Relaxed structures: P6222 NbGe2(0001) on Ibam SiSe2(010)

5 cells of NbGe2(0001) on 3 of SiSe2(010), with [1-100] along [101]; the film is strained by +1.9% and −2.7% in the plane and +0.4% along its normal. The learned potential PET-MAD placed the film on the substrate, for up to three pairs of terminations. DFT then relaxed up to 6 Å on each side of the interface, with the rest of the substrate held and the rest of the film rigid, and the same atoms of each slab alone.

The interface (60 Ge, 30 Nb, 48 Se and 24 Si atoms), relaxed in r2SCAN+rVV10:
162
Lattice="5.8508 6.0077 0 -11.7015 6.0077 0 0 0 44.8" pbc="T T F"
Se -2.926 1.771 6.945
Se -8.777 7.778 6.945
Se -2.926 7.778 6.945
Se -5.853 4.267 6.955
Se -0.002 4.267 6.955
Se -5.853 10.275 6.955
Si -4.391 3.014 8.172
Si -1.464 3.014 8.175
Si 1.459 3.014 8.172
Si -7.315 9.022 8.175
Si -4.391 9.021 8.172
Si -1.464 9.022 8.175
Se 0 1.739 9.376
Se -2.929 4.278 9.384
Se 2.922 4.278 9.384
Se -5.851 7.747 9.376
Se 0 7.747 9.376
Se -2.929 10.286 9.384
Se -5.851 4.725 11.838
Se 0 4.725 11.838
Se -8.776 7.29 11.838
Se -2.925 7.29 11.838
Se 2.925 7.29 11.838
Se -5.851 10.733 11.838
Si -10.239 6.008 13.035
Si -7.313 6.008 13.035
Si -4.388 6.008 13.035
Si -1.463 6.008 13.035
Si 1.463 6.008 13.035
Si 4.388 6.008 13.035
Se 0 1.283 14.231
Se -8.776 4.725 14.231
Se -2.925 4.725 14.231
Se 2.925 4.725 14.231
Se -5.851 7.29 14.231
Se 0 7.29 14.231
Se -2.925 1.721 16.659
Se -5.851 4.287 16.659
Se 0 4.287 16.659
Se -8.776 7.729 16.659
Se -2.925 7.729 16.659
Se -5.851 10.294 16.659
Si -4.388 3.004 17.855
Si -1.463 3.004 17.855
Si 1.463 3.004 17.855
Si -7.314 9.012 17.855
Si -4.388 9.012 17.855
Si -1.463 9.012 17.855
Se 0 1.721 19.052
Se -2.925 4.287 19.052
Se 2.925 4.287 19.052
Se -5.851 7.729 19.052
Se 0 7.729 19.052
Se -2.925 10.294 19.052
Se -3.117 7.318 21.249
Se -0.066 4.765 21.27
Se 3.177 7.139 21.3
Se -5.975 4.99 21.387
Si 1.35 6.252 22.31
Si -1.507 6.162 22.358
Se -9.181 7.23 22.44
Si -4.456 6.126 22.643
Se -5.812 10.704 22.636
Si -7.41 5.962 22.88
Si 4.278 6.166 23.098
Se -0.107 7.778 23.1
Se -2.877 4.809 23.73
Se -5.922 7.436 23.877
Se 2.395 5.087 24.005
Se -2.516 10.198 24.009
Si -10.18 5.827 24.135
Se -0.727 1.909 24.33
Ge -2.519 2.006 26.276
Ge 0.801 8.555 26.259
Nb 0.706 0.895 26.386
Ge 2.674 2.936 26.376
Ge 4.566 4.793 26.396
Ge -5.497 5.34 26.442
Ge -0.876 6.633 26.431
Ge -3.618 7.354 26.441
Ge -0.128 3.816 26.525
Nb -2.86 4.689 26.496
Ge -8.296 6.272 26.474
Nb -6.347 8.14 26.522
Nb -1.738 9.468 26.526
Ge -4.518 10.154 26.474
Nb 1.839 5.757 26.551
Ge 5.437 6.005 28.642
Ge 1.665 1.974 28.663
Ge -3.914 3.581 28.661
Ge -6.52 4.409 28.724
Ge 0.796 4.799 28.745
Ge -1.838 5.612 28.716
Ge 2.834 6.782 28.729
Ge -7.39 7.199 28.74
Ge -2.708 8.396 28.702
Ge -5.365 9.178 28.741
Nb -1.132 2.794 28.78
Nb 3.542 3.988 28.824
Nb -9.304 5.19 28.763
Nb -4.604 6.392 28.827
Nb 0.063 7.605 28.848
Ge -0.732 1.361 30.988
Nb -3.462 2.189 30.992
Nb 1.215 3.381 30.987
Ge -1.506 4.217 30.994
Ge -4.239 4.95 31.002
Ge 3.178 5.424 31.011
Nb -6.969 5.799 31.003
Ge 0.431 6.165 31.025
Ge -9.698 6.62 30.987
Nb -2.286 7.004 30.994
Ge -5.008 7.826 31.021
Ge -7.77 8.566 31.016
Ge -0.331 9.041 31.015
Ge -3.08 9.779 30.997
Nb -5.806 10.604 30.977
Nb 0.635 0.986 33.269
Ge -2.087 1.753 33.278
Ge -4.834 2.622 33.279
Ge 2.594 2.955 33.278
Ge -0.153 3.824 33.279
Nb -2.876 4.591 33.269
Ge 4.527 5.026 33.279
Ge -5.597 5.358 33.278
Nb 1.805 5.792 33.269
Ge -8.345 6.227 33.279
Ge -0.917 6.559 33.278
Ge -3.664 7.429 33.279
Nb -6.386 8.195 33.269
Nb -1.706 9.397 33.269
Ge -4.427 10.164 33.278
Ge 1.641 1.951 35.537
Nb -1.119 2.791 35.527
Ge -3.877 3.634 35.539
Nb 3.562 3.992 35.527
Ge -6.551 4.354 35.537
Ge 0.804 4.835 35.539
Nb -9.31 5.194 35.527
Ge -1.87 5.556 35.537
Ge 5.485 6.037 35.539
Nb -4.63 6.395 35.527
Ge 2.811 6.758 35.537
Ge -7.387 7.238 35.539
Nb 0.051 7.597 35.527
Ge -2.706 8.44 35.539
Ge -5.38 9.161 35.537
Nb -3.462 2.192 37.627
Nb 1.219 3.394 37.627
Nb -6.972 5.797 37.627
Nb -2.291 6.998 37.627
Nb -5.802 10.603 37.627
Ge -0.708 1.379 37.876
Ge -1.538 4.215 37.873
Ge -4.219 4.983 37.876
Ge 3.143 5.417 37.873
Ge 0.462 6.185 37.876
Ge -9.729 6.618 37.873
Ge -5.048 7.82 37.873
Ge -7.729 8.588 37.876
Ge -0.368 9.021 37.873
Ge -3.049 9.789 37.876

The strained slab of P6222 NbGe2(0001) alone (60 Ge and 30 Nb atoms), relaxed in r2SCAN+rVV10:
90
Lattice="5.8508 6.0077 0 -11.7015 6.0077 0 0 0 25.6" pbc="T T F"
Ge -2.101 1.963 7.005
Ge -4.904 2.522 7.004
Ge 2.579 3.164 7.005
Ge -0.223 3.724 7.004
Ge 4.458 4.925 7.004
Ge -5.612 5.567 7.005
Ge -8.414 6.127 7.004
Ge -0.931 6.769 7.005
Ge -3.733 7.328 7.004
Ge -4.442 10.374 7.005
Nb 0.594 1.04 7.216
Nb -2.916 4.645 7.216
Nb 1.764 5.847 7.216
Nb -6.427 8.25 7.216
Nb -1.746 9.451 7.216
Ge 1.636 2.059 9.343
Ge -3.96 3.629 9.343
Ge -6.555 4.463 9.343
Ge 0.72 4.83 9.343
Ge -1.875 5.664 9.343
Ge 5.401 6.032 9.343
Ge 2.806 6.866 9.343
Ge -7.471 7.234 9.343
Ge -2.79 8.435 9.343
Ge -5.385 9.269 9.343
Nb -1.163 2.845 9.495
Nb 3.517 4.047 9.495
Nb -9.354 5.248 9.495
Nb -4.674 6.45 9.495
Nb 0.007 7.651 9.495
Ge -0.768 1.4 11.659
Nb -3.502 2.245 11.654
Nb 1.179 3.446 11.654
Ge -1.556 4.29 11.659
Ge -4.278 5.005 11.659
Ge 3.125 5.491 11.659
Nb -7.012 5.849 11.654
Ge 0.402 6.206 11.659
Ge -9.747 6.693 11.659
Nb -2.332 7.051 11.654
Ge -5.066 7.894 11.659
Ge -7.789 8.609 11.659
Ge -0.385 9.096 11.659
Ge -3.108 9.811 11.659
Nb -5.842 10.655 11.654
Nb 0.593 1.041 13.931
Ge -2.128 1.808 13.94
Ge -4.875 2.678 13.941
Ge 2.552 3.01 13.94
Ge -0.195 3.879 13.941
Nb -2.917 4.646 13.931
Ge 4.486 5.081 13.941
Ge -5.639 5.413 13.94
Nb 1.763 5.848 13.931
Ge -8.386 6.282 13.941
Ge -0.958 6.615 13.94
Ge -3.705 7.484 13.941
Nb -6.428 8.251 13.931
Nb -1.747 9.452 13.931
Ge -4.469 10.219 13.94
Ge 1.599 2.007 16.199
Nb -1.161 2.846 16.189
Ge -3.918 3.689 16.201
Nb 3.52 4.048 16.189
Ge -6.592 4.41 16.199
Ge 0.763 4.891 16.201
Nb -9.352 5.249 16.189
Ge -1.911 5.612 16.199
Ge 5.443 6.092 16.201
Nb -4.671 6.451 16.189
Ge 2.769 6.813 16.199
Ge -7.428 7.294 16.201
Nb 0.01 7.652 16.189
Ge -2.748 8.495 16.201
Ge -5.422 9.216 16.199
Nb -3.503 2.248 18.289
Nb 1.178 3.449 18.289
Nb -7.013 5.852 18.289
Nb -2.333 7.054 18.289
Nb -5.843 10.658 18.289
Ge -0.75 1.434 18.537
Ge -1.579 4.27 18.535
Ge -4.26 5.039 18.537
Ge 3.101 5.472 18.535
Ge 0.421 6.24 18.537
Ge -9.771 6.673 18.535
Ge -5.09 7.875 18.535
Ge -7.771 8.643 18.537
Ge -0.409 9.077 18.535
Ge -3.09 9.845 18.537
